Relaxed structures: CuCdGaS3

In CuCdGaS3, one S atom in 18 (next to 2 Cd, 1 Cu and 1 Ga) was replaced by O or P. All runs used one cell of 36 atoms, in which the atoms and the lattice relaxed.

CuCdGaS3 (Cm), relaxed in r2SCAN:
{"group": "Cm", "cell": {"a": 12.858, "b": 3.848, "c": 5.547, "beta": 115.39}, "sites": [["Cd", "2a", 0.3311, 0, 0.3142], ["Cu", "2a", 0.4998, 0.5, 0.9979], ["Ga", "2a", 0.1576, 0.5, 0.6296], ["S", "2a", 0.0071, 0.5, 0.2257], ["S", "2a", 0.1493, 0, 0.8676], ["S", "2a", 0.3304, 0.5, 0.6099]]}

CuCdGaS3 (Cm), relaxed in PBE0:
{"group": "Cm", "cell": {"a": 12.913, "b": 3.861, "c": 5.576, "beta": 115.43}, "sites": [["Cd", "2a", 0.3309, 0, 0.3151], ["Cu", "2a", 0.4997, 0.5, 0.9979], ["Ga", "2a", 0.1578, 0.5, 0.6295], ["S", "2a", 0.0067, 0.5, 0.2307], ["S", "2a", 0.1514, 0, 0.867], ["S", "2a", 0.3287, 0.5, 0.6048]]}

O substituting for S (next to 2 Cd, 1 Cu and 1 Ga) in CuCdGaS3 (Cm), 1 in 18, relaxed in r2SCAN:
36
Lattice="4.0524 -5.743 5.0029 -4.0524 -5.743 -5.0029 4.6826 0 -9.9985" pbc="T T T"
O 2.183 -5.743 -12.72
Cd 1.257 -7.464 -11.727
Cd 1.257 -4.022 -11.727
Cu 4.675 -7.642 -9.938
Cu 4.675 -3.844 -9.938
S 2.44 -7.638 -9.381
S 2.44 -3.848 -9.381
Ga 1.796 -9.534 -8.156
Ga 1.801 -5.743 -8.162
Ga 1.796 -1.952 -8.156
S -0.467 -5.743 -8.064
S 5.938 -7.691 -8.019
S 5.938 -3.795 -8.019
Cd 5.211 -5.743 -6.566
Cd -1.127 -7.641 -6.545
Cd -1.127 -3.845 -6.545
S 2.84 -9.574 -6.166
S 2.84 -1.912 -6.166
S 2.749 -5.743 -6.123
Cu 8.479 -5.743 -5.297
Cu 2.328 -7.681 -4.988
Cu 2.328 -3.805 -4.988
S 0.085 -7.623 -4.289
S 6.49 -5.743 -4.315
S 0.085 -3.863 -4.289
Ga -0.533 -9.569 -3.147
Ga -0.533 -1.917 -3.147
S 3.588 -7.671 -3.043
Ga -0.701 -5.743 -3.03
S 3.588 -3.815 -3.043
Cd 2.896 -5.743 -1.575
S 0.449 -9.548 -1.113
S 0.45 -5.743 -1.093
S 0.449 -1.938 -1.113
Cu 6.401 -5.743 -0.015
S 4.184 -5.743 0.661

O substituting for S (next to 2 Cd, 1 Cu and 1 Ga) in CuCdGaS3 (Cm), 1 in 18, relaxed in PBEsol:
36
Lattice="4.025 -5.7152 4.9624 -4.025 -5.7152 -4.9624 4.643 0 -9.9113" pbc="T T T"
O 2.128 -5.715 -12.636
Cd 1.24 -7.435 -11.619
Cd 1.24 -3.996 -11.619
Cu 4.636 -7.604 -9.854
Cu 4.636 -3.827 -9.854
S 2.429 -7.601 -9.313
S 2.429 -3.829 -9.313
Ga 1.776 -9.488 -8.084
Ga 1.787 -5.715 -8.088
Ga 1.776 -1.942 -8.084
S 5.872 -7.654 -7.952
S -0.484 -5.715 -7.998
S 5.872 -3.776 -7.952
Cd -1.122 -7.604 -6.49
Cd 5.183 -5.715 -6.506
Cd -1.122 -3.826 -6.49
S 2.817 -9.527 -6.088
S 2.817 -1.904 -6.088
S 2.739 -5.715 -6.048
Cu 2.331 0 -4.974
Cu 2.311 -7.64 -4.946
Cu 2.311 -3.79 -4.946
S 0.1 -7.585 -4.268
S 6.451 -5.715 -4.281
S 0.1 -3.845 -4.268
Ga -0.529 -9.524 -3.124
Ga -0.529 -1.906 -3.124
S 3.538 -7.633 -3.018
Ga -0.705 -5.715 -3.014
S 3.538 -3.797 -3.018
Cd 2.871 -5.715 -1.559
S 0.449 -9.498 -1.085
S 0.443 -5.715 -1.07
S 0.449 -1.932 -1.085
S 4.167 -5.715 0.639
Cu 3.784 -5.715 4.663

O substituting for S (next to 2 Cd, 1 Cu and 1 Ga) in CuCdGaS3 (Cm), 1 in 18, relaxed in PBE0:
36
Lattice="4.0795 -5.7626 5.0383 -4.0795 -5.7626 -5.0383 4.6922 0 -10.0518" pbc="T T T"
O 2.204 -5.763 -12.706
Cd 1.266 -7.504 -11.776
Cd 1.266 -4.021 -11.776
Cu -1.723 -5.763 -10.083
Cu 4.689 -7.668 -9.994
Cu 4.689 -3.857 -9.994
S 2.42 -7.663 -9.421
S 2.42 -3.862 -9.421
Ga 1.797 -9.569 -8.203
Ga 1.792 -5.763 -8.201
Ga 1.797 -1.957 -8.203
S -0.474 -5.763 -8.088
S 5.964 -7.719 -8.041
S 5.964 -3.807 -8.041
Cd -1.147 -7.664 -6.585
Cd 5.214 -5.763 -6.617
Cd -1.147 -3.861 -6.585
S 2.868 -9.612 -6.232
S 2.759 -5.763 -6.177
S 2.868 -1.913 -6.232
Cu 8.477 -5.763 -5.36
Cu 2.344 -7.713 -5.012
Cu 2.344 -3.812 -5.012
S 0.045 -7.641 -4.314
S 6.469 -5.763 -4.349
S 0.045 -3.884 -4.314
Ga -0.547 -9.596 -3.178
Ga -0.547 -1.929 -3.178
S 3.616 -7.703 -3.03
Ga -0.706 -5.763 -3.026
S 3.616 -3.822 -3.03
Cd 2.924 -5.763 -1.589
S 0.453 -9.58 -1.159
S 0.453 -1.945 -1.159
S 0.482 -5.763 -1.118
S 4.178 -5.763 0.67

O substituting for S (next to 2 Cd, 1 Cu and 1 Ga) in CuCdGaS3 (Cm), 1 in 18, relaxed in HSE06:
36
Lattice="4.0834 -5.7678 5.0432 -4.0834 -5.7678 -5.0432 4.6947 0 -10.06" pbc="T T T"
O 2.205 -5.768 -12.714
Cd 1.267 -7.511 -11.785
Cd 1.267 -4.025 -11.785
Cu -1.725 -5.768 -10.092
Cu 4.692 -7.675 -10.003
Cu 4.692 -3.86 -10.003
S 2.422 -7.67 -9.428
S 2.422 -3.866 -9.428
Ga 1.797 -9.577 -8.21
Ga 1.793 -5.768 -8.207
Ga 1.797 -1.958 -8.21
S -0.475 -5.768 -8.095
S 5.967 -7.726 -8.048
S 5.967 -3.809 -8.048
Cd -1.149 -7.671 -6.591
Cd 5.217 -5.768 -6.623
Cd -1.149 -3.865 -6.591
S 2.869 -9.621 -6.236
S 2.761 -5.768 -6.181
S 2.869 -1.915 -6.236
Cu 8.481 -5.768 -5.367
Cu 2.345 -7.72 -5.016
Cu 2.345 -3.816 -5.016
S 6.473 -5.768 -4.353
S 0.044 -7.647 -4.318
S 0.044 -3.888 -4.318
Ga -0.548 -9.605 -3.181
Ga -0.548 -1.931 -3.181
S 3.618 -7.711 -3.033
Ga -0.708 -5.768 -3.027
S 3.618 -3.825 -3.033
Cd 2.926 -5.768 -1.591
S 0.452 -9.588 -1.16
S 0.452 -1.947 -1.16
S 0.483 -5.768 -1.118
S 4.182 -5.768 0.67

P substituting for S (next to 2 Cd, 1 Cu and 1 Ga) in CuCdGaS3 (Cm), 1 in 18, relaxed in r2SCAN:
36
Lattice="4.0703 -5.7303 5.0326 -4.0703 -5.7303 -5.0326 4.7606 0 -10.1045" pbc="T T T"
P 1.887 -5.73 -13.228
Cd 1.262 -7.557 -11.692
Cd 1.262 -3.904 -11.692
Cu -1.669 -5.73 -10.078
S 2.52 -7.646 -9.412
S 2.52 -3.814 -9.412
Ga 1.85 -9.548 -8.213
Ga 1.839 -5.73 -8.228
Ga 1.85 -1.913 -8.213
S 6.006 -7.631 -8.14
S -0.436 -5.73 -8.107
S 6.006 -3.829 -8.14
Cd -1.157 -7.635 -6.589
Cd 5.304 -5.73 -6.633
Cd -1.157 -3.826 -6.589
S 2.829 -9.542 -6.183
S 2.822 -5.73 -6.192
S 2.829 -1.919 -6.183
Cu 2.396 -7.637 -5.027
Cu -4.006 -5.73 -5.027
Cu 2.396 -3.824 -5.027
S 0.156 -7.644 -4.384
S 6.565 -5.73 -4.397
S 0.156 -3.817 -4.384
Ga -0.558 -9.537 -3.212
Ga -0.62 -5.73 -3.155
Ga -0.558 -1.923 -3.212
S 3.644 -7.654 -3.076
S 3.644 -3.807 -3.076
Cd 2.949 -5.73 -1.59
S 0.414 -9.543 -1.173
S 0.478 -5.73 -1.156
S 0.414 -1.918 -1.173
Cu 0.033 -7.628 0.009
Cu 0.033 -3.833 0.009
S 4.215 -5.73 0.654

P substituting for S (next to 2 Cd, 1 Cu and 1 Ga) in CuCdGaS3 (Cm), 1 in 18, relaxed in PBEsol:
36
Lattice="4.0398 -5.6985 4.994 -4.0398 -5.6985 -4.994 4.7153 0 -10.0192" pbc="T T T"
P 1.844 -5.699 -13.132
Cd 1.248 -7.513 -11.593
Cd 1.248 -3.884 -11.593
Cu -1.671 -5.699 -9.988
S 2.511 -7.604 -9.352
S 2.511 -3.793 -9.352
Ga 1.822 -5.699 -8.161
Ga 1.835 -9.495 -8.144
S 5.935 -7.595 -8.072
S 5.935 -3.802 -8.072
Ga 1.835 -1.902 -8.144
S -0.455 -5.699 -8.047
Cd 5.259 -5.699 -6.583
Cd -1.149 -7.592 -6.538
Cd -1.149 -3.805 -6.538
S 2.81 -9.491 -6.11
S 2.801 -5.699 -6.121
S 2.81 -1.907 -6.11
Cu 2.374 -7.595 -4.98
Cu -4.021 -5.699 -4.999
Cu 2.374 -3.802 -4.98
S 0.168 -7.596 -4.366
S 6.524 -5.699 -4.377
S 0.168 -3.801 -4.366
Ga -0.55 -9.481 -3.186
Ga -0.55 -1.917 -3.186
S 3.597 -7.61 -3.052
Ga -0.614 -5.699 -3.132
S 3.597 -3.787 -3.052
Cd 2.922 -5.699 -1.573
S 0.417 -9.489 -1.143
S 0.475 -5.699 -1.126
S 0.417 -1.908 -1.143
Cu 0.022 -7.587 0.016
Cu 0.022 -3.81 0.016
S 4.195 -5.699 0.636

P substituting for S (next to 2 Cd, 1 Cu and 1 Ga) in CuCdGaS3 (Cm), 1 in 18, relaxed in HSE06:
36
Lattice="4.0842 -5.7522 5.0548 -4.0842 -5.7522 -5.0548 4.7939 0 -10.163" pbc="T T T"
P 1.919 -5.752 -13.287
Cd 1.263 -7.585 -11.744
Cd 1.263 -3.919 -11.744
Cu -1.679 -5.752 -10.13
S 2.516 -7.674 -9.464
S 2.516 -3.831 -9.464
Ga 1.864 -9.586 -8.262
Ga 1.855 -5.752 -8.27
Ga 1.864 -1.918 -8.262
S 6.052 -7.676 -8.162
S 6.052 -3.829 -8.162
S -0.419 -5.752 -8.129
Cd 5.338 -5.752 -6.683
Cd -1.142 -7.665 -6.636
Cd -1.142 -3.839 -6.636
S 2.862 -5.752 -6.254
S 2.856 -9.577 -6.242
S 2.856 -1.927 -6.242
Cu 2.403 -7.664 -5.052
Cu -3.991 -5.752 -5.053
Cu 2.403 -3.841 -5.052
S 0.134 -7.675 -4.405
S 6.578 -5.752 -4.427
S 0.134 -3.83 -4.405
Ga -0.557 -9.573 -3.225
Ga -0.61 -5.752 -3.17
Ga -0.557 -1.931 -3.225
S 3.674 -7.681 -3.076
S 3.674 -3.824 -3.076
Cd 2.972 -5.752 -1.611
S 0.44 -9.579 -1.201
S 0.5 -5.752 -1.182
S 0.44 -1.926 -1.201
Cu 0.039 -7.655 0.014
Cu 0.039 -3.849 0.014
S 4.201 -5.752 0.658
